Relaxed structures from a DFT study of interstitial Pd inside the layer in free-standing monolayer 2H-MoS2

They can include metastable forms and reference structures, such as a clean host or a free molecule. Learned potentials proposed many of the starting structures, and made any amorphous part.

A slab (Mo36PdS72, charge +2), relaxed in r2SCAN+rVV10:
109
Lattice="19.0338 0 0 -9.5169 16.4837 0 0 0 19" pbc="T T F"
S 0.021 2.116 7.548
S -1.591 4.858 7.528
S 4.519 15.44 7.528
S 7.7 15.415 7.548
S 12.653 1.841 7.624
S 15.915 1.805 7.581
S 14.253 4.613 7.624
S 9.479 1.845 7.698
S 1.643 4.645 7.721
S 7.92 4.584 7.733
S 11.077 4.599 7.679
S 3.205 7.336 7.728
S 6.363 7.32 7.743
S 9.511 7.34 7.732
S -3.2 7.425 7.663
S 0.032 7.419 7.678
S 12.663 7.36 7.698
S 4.771 10.047 7.728
S -4.774 10.115 7.739
S -1.597 10.114 7.703
S 1.584 10.08 7.699
S 6.32 12.745 7.721
S -0.036 12.818 7.703
S 3.113 12.754 7.678
S -1.625 15.568 7.739
S 1.491 15.55 7.663
S 6.319 1.83 7.782
S 4.775 4.545 7.774
S 7.973 10.083 7.774
S 11.096 10.104 7.781
S -3.192 12.837 7.772
S 3.16 1.746 7.895
S -6.346 12.848 7.904
S 9.59 12.881 7.895
S -4.778 15.563 7.903
S -7.915 15.564 8.17
Mo 17.775 0.733 9.001
Mo 14.28 2.75 9.13
Mo -1.556 3.163 9.102
Mo 6.005 16.257 9.102
Mo 11.103 2.753 9.22
Mo 12.688 5.499 9.22
Mo -3.191 5.576 9.185
Mo 0.008 5.599 9.225
Mo -1.586 8.282 9.242
Mo 1.556 13.723 9.242
Mo 4.676 13.685 9.225
Mo 3.097 16.466 9.185
Mo 9.498 0.007 9.257
Mo 1.595 2.85 9.294
Mo 7.935 2.759 9.297
Mo 3.196 5.523 9.301
Mo 6.357 5.498 9.309
Mo 9.52 5.498 9.273
Mo 4.774 8.238 9.295
Mo 7.938 8.237 9.308
Mo 11.099 8.239 9.297
Mo -4.77 8.262 9.257
Mo 1.603 8.273 9.266
Mo -3.16 10.99 9.302
Mo 0 10.994 9.265
Mo 3.158 10.967 9.266
Mo 6.336 10.962 9.301
Mo -1.576 13.733 9.302
Mo 7.851 13.685 9.293
Mo 6.392 0.011 9.357
Mo 4.77 2.741 9.375
Mo 9.532 10.99 9.375
Mo 12.708 10.95 9.356
Mo -4.691 13.702 9.422
Mo -7.813 13.695 9.604
Mo -6.246 16.41 9.604
Pd -8.97 16.174 10.169
S 15.987 1.764 10.551
S 12.732 1.84 10.726
S 14.294 4.545 10.726
S 9.553 1.844 10.815
S -0.051 2.009 10.799
S 11.128 4.569 10.793
S 1.57 4.673 10.83
S -1.612 4.759 10.805
S 12.701 7.296 10.814
S -3.183 7.353 10.788
S 0.003 7.387 10.81
S 3.177 7.354 10.849
S -1.566 10.068 10.833
S 1.581 10.081 10.832
S 4.741 10.063 10.849
S 0.019 12.813 10.833
S 3.125 12.795 10.81
S 6.26 12.795 10.83
S 4.594 15.508 10.805
S 7.757 15.531 10.798
S 1.562 15.571 10.788
S 6.394 1.857 10.905
S 4.775 4.609 10.884
S 7.957 4.588 10.853
S 6.354 7.325 10.866
S 9.526 7.306 10.853
S -4.718 10.025 10.868
S 11.11 10.025 10.905
S 7.917 10.051 10.884
S -3.081 12.773 10.911
S -1.519 15.565 10.868
S 3.156 1.917 10.967
S -6.195 12.656 11.003
S 9.439 12.8 10.967
S -4.536 15.528 11.003
S -7.347 15.236 11.472

A slab (Mo36PdS72), relaxed in r2SCAN+rVV10:
109
Lattice="19.0338 0 0 -9.5169 16.4837 0 0 0 19" pbc="T T F"
S -1.586 4.813 7.604
S -3.196 7.415 7.633
S 4.59 15.455 7.616
S 9.503 1.839 7.702
S 12.709 1.825 7.677
S 7.919 4.567 7.717
S 11.095 4.572 7.674
S 14.279 4.564 7.656
S 1.624 4.659 7.74
S 3.201 7.342 7.703
S 6.353 7.31 7.707
S 9.51 7.321 7.688
S 12.669 7.333 7.661
S 0.026 7.417 7.659
S -4.772 10.117 7.67
S -1.589 10.119 7.654
S 1.588 10.091 7.664
S 4.768 10.064 7.691
S 7.945 10.079 7.724
S 11.095 10.093 7.72
S -3.182 12.841 7.724
S -0.021 12.832 7.673
S 3.129 12.776 7.674
S 6.335 12.789 7.731
S 7.804 15.495 7.738
S -1.604 15.577 7.723
S 1.532 15.559 7.677
S 15.989 1.741 7.756
S 6.313 1.829 7.782
S 0.019 2.113 7.776
S 4.757 4.535 7.77
S -6.367 12.869 7.838
S 9.559 12.874 7.831
S -4.74 15.549 7.827
S 3.119 1.761 7.972
S -8.078 15.702 8.441
Mo 11.12 2.744 9.235
Mo 14.314 2.728 9.215
Mo -1.581 3.155 9.247
Mo 9.523 5.49 9.246
Mo 12.695 5.49 9.211
Mo -3.203 5.605 9.195
Mo 11.099 8.232 9.241
Mo -4.773 8.276 9.206
Mo -1.59 8.303 9.206
Mo 1.599 8.293 9.236
Mo -3.162 10.99 9.241
Mo 0 11.003 9.226
Mo 3.157 10.971 9.239
Mo 1.56 13.72 9.235
Mo 3.116 16.456 9.233
Mo 9.513 0.002 9.256
Mo 17.881 0.693 9.315
Mo 7.943 2.75 9.29
Mo 6.353 5.497 9.286
Mo 0.006 5.644 9.252
Mo 3.194 5.553 9.299
Mo 7.935 8.23 9.259
Mo 4.774 8.252 9.257
Mo -6.321 10.959 9.282
Mo 6.327 10.964 9.271
Mo 9.517 10.978 9.308
Mo -1.571 13.73 9.267
Mo 4.673 13.678 9.254
Mo 7.89 13.652 9.338
Mo 6.054 16.236 9.257
Mo -3.122 16.476 9.341
Mo 4.776 2.747 9.377
Mo 1.586 2.986 9.429
Mo -4.694 13.707 9.368
Mo 11.141 13.632 9.526
Mo -6.12 16.35 9.566
Pd 1.092 0.576 10.466
S 15.982 1.741 10.713
S 9.555 1.837 10.814
S 12.726 1.834 10.775
S 7.958 4.591 10.829
S 11.126 4.579 10.783
S 14.289 4.575 10.753
S -1.646 4.873 10.839
S 6.356 7.335 10.824
S 9.529 7.313 10.805
S 12.699 7.315 10.771
S -3.199 7.408 10.761
S 3.186 7.397 10.822
S -0.005 7.451 10.796
S -4.732 10.047 10.804
S 7.918 10.039 10.831
S 11.114 10.028 10.83
S -1.576 10.089 10.787
S 1.574 10.095 10.799
S 4.741 10.066 10.817
S 0.008 12.806 10.807
S 3.111 12.772 10.809
S 6.264 12.764 10.843
S -1.517 15.55 10.847
S 1.554 15.552 10.801
S 6.401 1.845 10.895
S 4.782 4.621 10.874
S 1.59 4.812 10.903
S -6.238 12.672 10.934
S 9.453 12.745 10.936
S -3.094 12.761 10.854
S 4.568 15.463 10.875
S 7.748 15.481 10.885
S 3.197 1.876 11.018
S -4.523 15.471 11.015
S -0.151 2.363 11.057
S -7.482 15.16 11.396

A slab (Mo36PdS72), relaxed in r2SCAN+rVV10:
109
Lattice="19.0338 0 0 -9.5169 16.4837 0 0 0 19" pbc="T T F"
S 9.541 1.845 7.941
S 12.692 1.824 7.948
S 6.411 1.853 7.946
S 0.053 2.003 7.935
S 4.81 4.629 7.947
S 7.967 4.606 7.944
S 11.124 4.591 7.946
S 1.65 4.715 7.916
S -1.569 4.764 7.874
S 9.534 7.346 7.943
S 12.692 7.333 7.944
S -3.186 7.372 7.94
S 0.015 7.392 7.937
S 3.201 7.379 7.935
S 6.373 7.353 7.942
S -4.76 10.081 7.938
S -1.595 10.077 7.934
S 1.56 10.068 7.93
S 4.74 10.065 7.934
S 7.928 10.089 7.946
S 3.074 12.741 7.926
S -6.293 12.811 7.933
S -3.144 12.797 7.937
S -0.028 12.793 7.93
S 6.255 12.77 7.946
S 4.471 15.421 7.852
S -4.579 15.532 7.899
S 1.5 15.535 7.931
S 7.644 15.466 7.906
S -1.546 15.553 7.929
S 15.934 1.744 8.018
S 3.282 1.884 7.975
S 14.294 4.564 7.951
S 11.1 10.093 7.95
S 9.509 12.857 7.961
S -7.699 15.511 7.96
Mo 9.505 -0.001 9.5
Pd 0.975 0.442 9.508
Mo 17.653 0.623 9.504
Mo 14.283 2.726 9.5
Mo 4.843 2.796 9.502
Mo 7.979 2.772 9.5
Mo 11.121 2.753 9.5
Mo 1.703 2.977 9.503
Mo -1.553 3.097 9.502
Mo 6.387 5.532 9.501
Mo 9.544 5.517 9.5
Mo 12.71 5.5 9.5
Mo -3.165 5.555 9.5
Mo 0.034 5.592 9.501
Mo 3.216 5.579 9.501
Mo -4.765 8.263 9.5
Mo -1.587 8.271 9.5
Mo 1.598 8.274 9.5
Mo 4.776 8.263 9.5
Mo 7.95 8.263 9.5
Mo 11.113 8.256 9.5
Mo 3.13 10.95 9.5
Mo -6.326 10.997 9.501
Mo -3.167 10.98 9.5
Mo -0.018 10.979 9.5
Mo 6.304 10.967 9.5
Mo 9.506 11.014 9.501
Mo -7.87 13.658 9.502
Mo -4.689 13.729 9.501
Mo -1.573 13.722 9.5
Mo 1.527 13.696 9.5
Mo 4.606 13.651 9.5
Mo 7.832 13.679 9.501
Mo 5.901 16.193 9.501
Mo -6.03 16.436 9.502
Mo 3.051 16.44 9.5
Mo -3.075 16.474 9.5
S 15.933 1.745 10.984
S 3.283 1.884 11.03
S 14.294 4.564 11.049
S 9.509 12.857 11.042
S -7.693 15.507 11.05
S 9.541 1.845 11.059
S 12.692 1.824 11.052
S 6.412 1.853 11.055
S 0.051 2.007 11.073
S 4.81 4.629 11.055
S 7.967 4.606 11.057
S 11.124 4.591 11.054
S 1.651 4.718 11.088
S -1.57 4.765 11.128
S 9.535 7.346 11.058
S 12.692 7.333 11.057
S -3.186 7.372 11.061
S 0.015 7.393 11.064
S 3.201 7.38 11.066
S 6.373 7.354 11.059
S -4.759 10.08 11.062
S -1.595 10.077 11.067
S 1.56 10.068 11.07
S 4.739 10.065 11.066
S 7.927 10.089 11.055
S 11.1 10.093 11.051
S 3.074 12.741 11.073
S -6.292 12.81 11.069
S -3.143 12.797 11.063
S -0.028 12.793 11.07
S 6.254 12.77 11.056
S 4.47 15.421 11.148
S -4.577 15.532 11.103
S 1.5 15.535 11.068
S 7.641 15.465 11.098
S -1.545 15.552 11.071

A slab (Mo36PdS72, net moment 2 μB), relaxed in r2SCAN+rVV10:
109
Lattice="19.0338 0 0 -9.5169 16.4837 0 0 0 19" pbc="T T F"
S 9.534 1.848 7.944
S 6.41 1.853 7.945
S 0.005 1.958 7.934
S 4.805 4.616 7.945
S 7.961 4.61 7.946
S 11.113 4.6 7.948
S 1.632 4.665 7.922
S -1.584 4.771 7.868
S 12.684 7.346 7.945
S -3.19 7.376 7.94
S 0.017 7.38 7.937
S 3.197 7.355 7.939
S 6.372 7.356 7.943
S 9.529 7.358 7.944
S -4.752 10.08 7.938
S -1.586 10.068 7.936
S 1.566 10.056 7.934
S 4.743 10.06 7.938
S 7.938 10.111 7.948
S 11.097 10.112 7.947
S 3.071 12.737 7.928
S -6.27 12.798 7.945
S -3.123 12.786 7.934
S -0.021 12.785 7.933
S 6.251 12.781 7.949
S 4.455 15.424 7.85
S -7.572 15.468 7.86
S -4.543 15.522 7.902
S -1.535 15.549 7.932
S 1.496 15.533 7.934
S 7.602 15.487 7.889
S 12.678 1.83 7.95
S 15.908 1.753 8.012
S 3.275 1.857 7.968
S 14.278 4.576 7.951
S 9.517 12.915 7.964
Mo 9.506 -0.001 9.504
Pd 0.965 0.298 9.476
Mo 17.627 0.658 9.495
Mo 14.265 2.74 9.5
Mo 4.837 2.785 9.499
Mo 7.972 2.776 9.503
Mo 11.11 2.761 9.502
Mo 1.669 2.898 9.494
Mo -1.564 3.118 9.497
Mo 3.208 5.543 9.5
Mo 6.381 5.531 9.502
Mo 9.536 5.527 9.502
Mo 12.698 5.512 9.501
Mo -3.179 5.562 9.5
Mo 0.024 5.577 9.499
Mo -4.767 8.268 9.502
Mo -1.585 8.263 9.502
Mo 1.599 8.258 9.502
Mo 4.774 8.253 9.502
Mo 7.949 8.277 9.501
Mo 11.105 8.273 9.501
Mo 3.133 10.945 9.502
Mo -6.321 10.989 9.5
Mo -3.157 10.975 9.503
Mo -0.011 10.97 9.503
Mo 6.311 10.975 9.5
Mo 9.517 11.051 9.498
Mo -7.826 13.738 9.493
Mo -4.658 13.716 9.5
Mo -1.564 13.714 9.504
Mo 1.528 13.693 9.503
Mo 4.596 13.656 9.5
Mo 7.817 13.721 9.496
Mo 5.878 16.208 9.498
Mo -6.026 16.412 9.495
Mo 3.04 16.443 9.502
Mo -3.061 16.477 9.502
S 15.911 1.753 10.983
S 3.27 1.855 11.023
S 0.006 1.955 11.048
S 14.279 4.575 11.049
S 6.254 12.783 11.049
S 9.518 12.918 11.027
S 9.535 1.849 11.062
S 12.68 1.831 11.052
S 6.407 1.854 11.058
S 4.803 4.615 11.055
S 7.961 4.611 11.059
S 11.114 4.601 11.056
S 1.631 4.66 11.073
S -1.583 4.768 11.129
S 12.684 7.346 11.057
S -3.19 7.374 11.062
S 0.017 7.377 11.064
S 3.197 7.353 11.063
S 6.372 7.356 11.06
S 9.529 7.359 11.059
S -4.754 10.08 11.065
S -1.587 10.067 11.069
S 1.567 10.055 11.071
S 4.745 10.061 11.065
S 7.94 10.113 11.052
S 11.095 10.114 11.053
S 3.074 12.737 11.076
S -6.275 12.803 11.051
S -3.126 12.787 11.071
S -0.021 12.785 11.074
S 4.459 15.424 11.15
S -7.587 15.477 11.117
S -4.551 15.524 11.097
S -1.537 15.549 11.075
S 1.498 15.534 11.072
S 7.606 15.488 11.102

A slab (Mo36PdS72, charge +1, net moment 1 μB), relaxed in r2SCAN+rVV10:
109
Lattice="19.0338 0 0 -9.5169 16.4837 0 0 0 19" pbc="T T F"
S 4.452 15.422 7.848
S 12.683 1.83 7.947
S 6.418 1.861 7.938
S 9.54 1.85 7.937
S 0.047 1.955 7.935
S 4.818 4.627 7.94
S 7.971 4.613 7.938
S 11.121 4.599 7.942
S 1.648 4.683 7.919
S -1.566 4.751 7.868
S 12.689 7.339 7.94
S -3.188 7.364 7.938
S 0.016 7.378 7.934
S 3.202 7.364 7.933
S 6.378 7.358 7.936
S 9.535 7.355 7.938
S -4.76 10.079 7.934
S -1.594 10.068 7.93
S 1.561 10.058 7.927
S 4.743 10.062 7.932
S 7.936 10.103 7.942
S 11.096 10.105 7.944
S 3.068 12.737 7.923
S -6.285 12.812 7.934
S -3.139 12.794 7.929
S -0.029 12.788 7.925
S 6.248 12.775 7.947
S -7.645 15.514 7.938
S -4.565 15.537 7.897
S 1.493 15.536 7.928
S 7.599 15.476 7.897
S -1.544 15.555 7.924
S 15.926 1.754 8.015
S 3.287 1.884 7.967
S 14.288 4.566 7.951
S 9.508 12.894 7.962
Mo 6.448 0.002 9.496
Mo 9.502 0.002 9.496
Pd 0.943 0.361 9.507
Mo 17.612 0.631 9.506
Mo 14.27 2.732 9.501
Mo 4.852 2.799 9.497
Mo 7.98 2.78 9.496
Mo 11.116 2.761 9.498
Mo 1.694 2.935 9.501
Mo -1.549 3.098 9.503
Mo -3.166 5.544 9.499
Mo 6.391 5.537 9.496
Mo 9.544 5.526 9.497
Mo 12.705 5.507 9.498
Mo 0.034 5.574 9.499
Mo 3.222 5.557 9.497
Mo -4.767 8.263 9.497
Mo -1.587 8.261 9.497
Mo 1.599 8.261 9.496
Mo 4.779 8.257 9.496
Mo 7.952 8.273 9.496
Mo 11.11 8.267 9.497
Mo 3.129 10.945 9.496
Mo -6.33 10.998 9.497
Mo -3.166 10.978 9.496
Mo -0.018 10.972 9.496
Mo 6.311 10.97 9.498
Mo 9.51 11.035 9.498
Mo -7.848 13.705 9.499
Mo -4.678 13.729 9.496
Mo -1.574 13.721 9.495
Mo 1.522 13.695 9.497
Mo 4.594 13.652 9.499
Mo 7.813 13.704 9.501
Mo 5.869 16.196 9.502
Mo -6.027 16.444 9.499
Mo 3.039 16.444 9.499
S 15.925 1.756 10.99
S 3.29 1.884 11.03
S 14.287 4.568 11.048
S 9.509 12.892 11.037
S 9.538 1.85 11.057
S 12.68 1.829 11.052
S 6.418 1.86 11.054
S 0.047 1.96 11.073
S 4.819 4.628 11.053
S 7.97 4.613 11.055
S 11.12 4.599 11.053
S 1.651 4.687 11.079
S -1.566 4.755 11.132
S 12.689 7.341 11.055
S -3.188 7.366 11.057
S 0.017 7.38 11.061
S 3.203 7.365 11.06
S 6.378 7.358 11.056
S 9.534 7.355 11.056
S -4.759 10.08 11.058
S -1.594 10.069 11.062
S 1.561 10.058 11.065
S 4.742 10.061 11.061
S 7.936 10.101 11.053
S 11.097 10.105 11.05
S 3.066 12.735 11.072
S -6.282 12.811 11.06
S -3.138 12.794 11.061
S -0.03 12.788 11.066
S 6.246 12.772 11.052
S -7.636 15.51 11.067
S -4.561 15.536 11.095
S 1.49 15.535 11.066
S 7.596 15.473 11.109
S -1.544 15.554 11.067
S 4.449 15.42 11.152

A slab (Mo36PdS72, charge +2), relaxed in HSE06:
109
Lattice="18.902 0 0 -9.451 16.3696 0 0 0 19" pbc="T T F"
S -1.577 4.827 7.538
S 4.482 15.322 7.539
S 12.564 1.824 7.631
S 15.812 1.783 7.593
S 0.023 2.108 7.562
S 14.154 4.577 7.631
S 7.636 15.297 7.562
S 9.413 1.827 7.706
S 7.866 4.547 7.741
S 1.634 4.612 7.728
S 11 4.562 7.686
S 3.184 7.281 7.736
S 9.446 7.284 7.741
S 12.575 7.305 7.706
S -3.177 7.371 7.669
S 0.033 7.366 7.685
S -4.741 10.04 7.744
S -1.585 10.039 7.709
S 1.573 10.005 7.706
S 4.737 9.971 7.736
S 6.273 12.648 7.728
S -0.036 12.723 7.709
S 3.088 12.658 7.685
S 1.479 15.436 7.67
S -1.614 15.455 7.745
S 6.276 1.813 7.79
S 4.743 4.508 7.784
S 6.319 7.265 7.752
S 7.918 10.008 7.784
S 11.019 10.028 7.789
S -3.168 12.742 7.776
S 3.141 1.729 7.905
S -6.302 12.753 7.911
S 9.524 12.786 7.905
S -4.744 15.451 7.911
S -7.854 15.448 8.179
Mo 17.651 0.723 9.004
Mo 14.181 2.726 9.13
Mo -1.544 3.138 9.103
Mo 5.962 16.138 9.104
Mo 11.027 2.729 9.219
Mo -3.169 5.535 9.183
Mo 12.602 5.456 9.219
Mo 0.01 5.562 9.225
Mo -1.574 8.221 9.241
Mo 1.544 13.622 9.241
Mo 4.639 13.58 9.225
Mo 3.073 16.346 9.184
Mo 9.432 0.001 9.256
Mo 7.881 2.735 9.297
Mo 1.588 2.833 9.295
Mo 3.173 5.481 9.301
Mo 6.314 5.455 9.309
Mo 9.455 5.454 9.273
Mo -4.736 8.201 9.255
Mo 1.592 8.213 9.266
Mo 4.741 8.176 9.296
Mo 7.884 8.174 9.309
Mo 11.023 8.177 9.297
Mo -3.137 10.909 9.299
Mo 0 10.913 9.264
Mo 3.134 10.885 9.266
Mo 6.291 10.881 9.301
Mo -1.565 13.632 9.299
Mo 7.791 13.578 9.294
Mo 6.35 0.005 9.356
Mo 4.74 2.718 9.376
Mo 9.467 10.907 9.376
Mo 12.621 10.869 9.355
Mo -4.655 13.601 9.418
Mo -7.756 13.596 9.605
Mo -6.201 16.288 9.605
Pd -8.905 16.055 10.182
S 15.883 1.744 10.541
S 12.644 1.822 10.717
S 14.195 4.509 10.716
S 9.489 1.825 10.805
S -0.057 2.006 10.785
S 11.053 4.532 10.785
S 1.56 4.642 10.824
S 7.904 4.551 10.845
S -1.601 4.729 10.795
S 9.461 7.25 10.845
S 12.615 7.24 10.805
S -3.161 7.299 10.779
S 0.003 7.336 10.803
S 3.155 7.3 10.842
S -1.555 9.994 10.824
S 1.569 10.007 10.825
S 4.707 9.988 10.842
S 0.018 12.719 10.824
S 3.1 12.699 10.803
S 6.211 12.698 10.824
S 4.555 15.391 10.795
S 7.686 15.416 10.785
S 1.549 15.457 10.78
S 6.353 1.839 10.897
S 4.743 4.574 10.877
S 6.31 7.27 10.859
S 11.035 9.949 10.897
S -4.684 9.95 10.858
S 7.862 9.975 10.876
S -3.058 12.678 10.9
S -1.508 15.451 10.859
S 3.136 1.905 10.959
S -6.146 12.56 10.992
S 9.369 12.702 10.958
S -4.499 15.412 10.993
S -7.277 15.115 11.462

A slab (Mo36PdS72), relaxed in HSE06:
109
Lattice="18.902 0 0 -9.451 16.3696 0 0 0 19" pbc="T T F"
S -1.576 4.782 7.617
S -3.175 7.361 7.64
S 4.558 15.337 7.63
S 9.438 1.818 7.71
S 12.623 1.806 7.686
S 7.864 4.529 7.723
S 11.017 4.533 7.68
S 14.18 4.525 7.665
S 3.178 7.286 7.712
S 6.308 7.252 7.715
S 9.443 7.263 7.694
S 12.582 7.275 7.667
S 0.026 7.362 7.668
S -4.739 10.043 7.676
S -1.579 10.045 7.662
S 1.576 10.016 7.673
S 4.734 9.989 7.701
S 7.887 10.001 7.734
S 11.017 10.015 7.728
S -3.162 12.747 7.733
S -0.021 12.737 7.682
S 3.107 12.68 7.684
S 6.297 12.696 7.747
S 1.522 15.444 7.687
S -1.593 15.463 7.732
S 15.891 1.715 7.775
S 6.27 1.809 7.791
S 0.015 2.111 7.795
S 4.724 4.496 7.779
S 1.612 4.621 7.754
S -6.33 12.778 7.85
S 9.495 12.771 7.842
S -4.703 15.433 7.834
S 7.753 15.38 7.762
S 3.094 1.739 7.99
S -8.024 15.604 8.462
Mo 11.043 2.719 9.234
Mo 14.214 2.703 9.217
Mo 9.458 5.445 9.244
Mo 12.607 5.445 9.21
Mo -3.185 5.565 9.197
Mo -4.741 8.215 9.204
Mo -1.58 8.242 9.207
Mo 1.587 8.231 9.237
Mo 11.022 8.166 9.239
Mo -3.142 10.909 9.241
Mo -0.002 10.922 9.226
Mo 3.133 10.888 9.241
Mo 1.548 13.618 9.237
Mo 3.093 16.336 9.235
Mo 17.752 0.691 9.323
Mo 7.89 2.724 9.289
Mo -1.575 3.135 9.253
Mo 3.172 5.51 9.301
Mo 6.309 5.452 9.285
Mo 0.005 5.607 9.255
Mo 4.741 8.19 9.258
Mo 7.88 8.164 9.259
Mo -6.277 10.877 9.281
Mo 6.281 10.881 9.274
Mo 9.45 10.889 9.31
Mo 7.847 13.545 9.348
Mo -1.561 13.628 9.268
Mo 4.638 13.574 9.259
Mo 6.013 16.115 9.264
Mo -3.099 16.356 9.343
Mo -0.003 16.364 9.256
Mo 4.747 2.722 9.378
Mo 1.573 2.966 9.439
Mo -4.661 13.606 9.369
Mo 11.052 13.523 9.535
Mo -6.071 16.223 9.564
Pd 1.098 0.58 10.466
S 15.874 1.722 10.71
S 14.188 4.539 10.745
S 9.49 1.818 10.805
S 12.636 1.816 10.768
S 11.049 4.541 10.774
S 7.905 4.553 10.819
S -1.637 4.845 10.834
S 3.164 7.343 10.815
S 6.312 7.277 10.816
S 9.463 7.254 10.796
S 12.611 7.258 10.76
S -3.18 7.355 10.753
S -0.007 7.399 10.791
S 11.04 9.947 10.82
S -4.7 9.972 10.795
S -1.567 10.015 10.779
S 1.562 10.02 10.792
S 4.706 9.989 10.811
S 7.861 9.957 10.824
S -3.073 12.665 10.846
S 0.007 12.711 10.8
S 3.087 12.675 10.804
S 6.222 12.668 10.84
S -1.505 15.435 10.84
S 1.542 15.438 10.794
S 6.361 1.826 10.887
S 4.751 4.584 10.866
S 1.579 4.783 10.899
S -6.196 12.573 10.926
S 9.387 12.631 10.938
S 4.53 15.345 10.869
S 7.685 15.372 10.882
S 3.184 1.856 11.015
S -0.152 2.359 11.049
S -4.488 15.354 11.011
S -7.423 15.04 11.383

A slab (Mo36PdS72, net moment 2 μB), relaxed in HSE06:
109
Lattice="18.902 0 0 -9.451 16.3696 0 0 0 19" pbc="T T F"
S -0.009 1.947 7.95
S 1.618 4.622 7.932
S -1.573 4.74 7.879
S -3.167 7.32 7.947
S 0.018 7.325 7.943
S 3.175 7.297 7.945
S 6.329 7.302 7.949
S 9.462 7.304 7.95
S -4.715 10.003 7.943
S -1.572 9.992 7.941
S 1.556 9.981 7.939
S 4.711 9.986 7.945
S 3.049 12.643 7.934
S -3.097 12.69 7.938
S -0.019 12.69 7.938
S -7.481 15.346 7.859
S 4.414 15.31 7.863
S -4.5 15.407 7.909
S -1.52 15.435 7.936
S 1.483 15.421 7.94
S 7.523 15.378 7.902
S 15.803 1.742 8.026
S 3.251 1.835 7.977
S 6.367 1.836 7.951
S 9.468 1.832 7.951
S 12.588 1.816 7.96
S 14.177 4.541 7.961
S 4.771 4.58 7.951
S 7.905 4.575 7.951
S 11.035 4.566 7.954
S 12.596 7.292 7.952
S 7.885 10.041 7.955
S 11.02 10.039 7.954
S -6.219 12.698 7.952
S 6.208 12.691 7.958
S 9.457 12.829 7.974
Pd 0.949 0.237 9.48
Mo 17.498 0.647 9.5
Mo 11.031 2.74 9.502
Mo 14.163 2.719 9.502
Mo 4.804 2.761 9.497
Mo 7.917 2.754 9.5
Mo 1.656 2.862 9.495
Mo -1.552 3.091 9.5
Mo -3.159 5.521 9.5
Mo 0.022 5.538 9.499
Mo 3.185 5.498 9.498
Mo 6.336 5.489 9.499
Mo 9.469 5.486 9.5
Mo 12.608 5.471 9.501
Mo -4.733 8.206 9.5
Mo -1.572 8.201 9.5
Mo 1.588 8.196 9.499
Mo 4.741 8.191 9.499
Mo 7.894 8.217 9.499
Mo 11.027 8.213 9.499
Mo -6.272 10.905 9.498
Mo -3.131 10.893 9.5
Mo -0.009 10.888 9.501
Mo 3.111 10.864 9.5
Mo 6.268 10.896 9.499
Mo 9.454 10.974 9.498
Mo -7.755 13.644 9.493
Mo -4.618 13.612 9.498
Mo -1.55 13.613 9.501
Mo 1.516 13.592 9.501
Mo 4.559 13.555 9.501
Mo 7.762 13.627 9.498
Mo 5.828 16.096 9.502
Mo -5.974 16.293 9.494
Mo 3.012 16.327 9.502
Mo -3.032 16.357 9.499
Mo -0.011 16.364 9.502
S 15.805 1.742 10.977
S 3.249 1.832 11.012
S 6.364 1.837 11.047
S 12.587 1.816 11.044
S -0.006 1.945 11.041
S 14.177 4.542 11.042
S 4.77 4.578 11.045
S 7.904 4.576 11.049
S 11.034 4.567 11.048
S 6.329 7.301 11.049
S 9.462 7.305 11.05
S 12.595 7.293 11.048
S 7.887 10.042 11.042
S 11.02 10.04 11.043
S -6.223 12.702 11.041
S 6.21 12.691 11.04
S 9.46 12.83 11.018
S 9.467 1.832 11.051
S 1.619 4.619 11.062
S -1.572 4.74 11.12
S -3.167 7.32 11.053
S 0.019 7.324 11.056
S 3.175 7.296 11.052
S -4.716 10.004 11.056
S -1.573 9.992 11.059
S 1.557 9.98 11.061
S 4.712 9.986 11.054
S 3.05 12.642 11.068
S -3.099 12.691 11.061
S -0.02 12.69 11.064
S 4.415 15.309 11.141
S -7.494 15.353 11.119
S -4.506 15.408 11.085
S -1.523 15.435 11.065
S 1.483 15.421 11.064
S 7.527 15.377 11.097
